Relaxed structures: Fm-3m GeTe(100) on P4/nmm PrOBr(001)

1 cell of GeTe(100) on 1 of PrOBr(001), with [01-1] along [100]; the film is strained by −2.4% and −2.4% in the plane and +0.1% along its normal. The learned potential PET-MAD placed the film on the substrate, for up to three pairs of terminations. DFT then relaxed up to 6 Å on each side of the interface, with the rest of the substrate held and the rest of the film rigid, and the same atoms of each slab alone.

The strained slab of Fm-3m GeTe(100) alone (8 Ge and 8 Te atoms), relaxed in r2SCAN+rVV10:
16
Lattice="4.1023 0 0 0 4.1023 0 0 0 34.56" pbc="T T F"
Te 2.056 0.009 6.792
Ge 4.059 2.069 7.105
Ge 2.036 0.028 9.657
Te 0.019 2.074 9.86
Te 2.069 0.025 12.819
Ge 0.018 2.076 12.819
Ge 2.069 0.025 15.794
Te 0.018 2.076 15.794
Te 2.069 0.025 18.769
Ge 0.018 2.076 18.769
Ge 2.069 0.025 21.744
Te 0.018 2.076 21.744
Te 2.075 4.066 24.735
Ge 0.01 2.129 24.866
Ge 2.066 0.155 27.515
Te 0.022 1.991 27.729
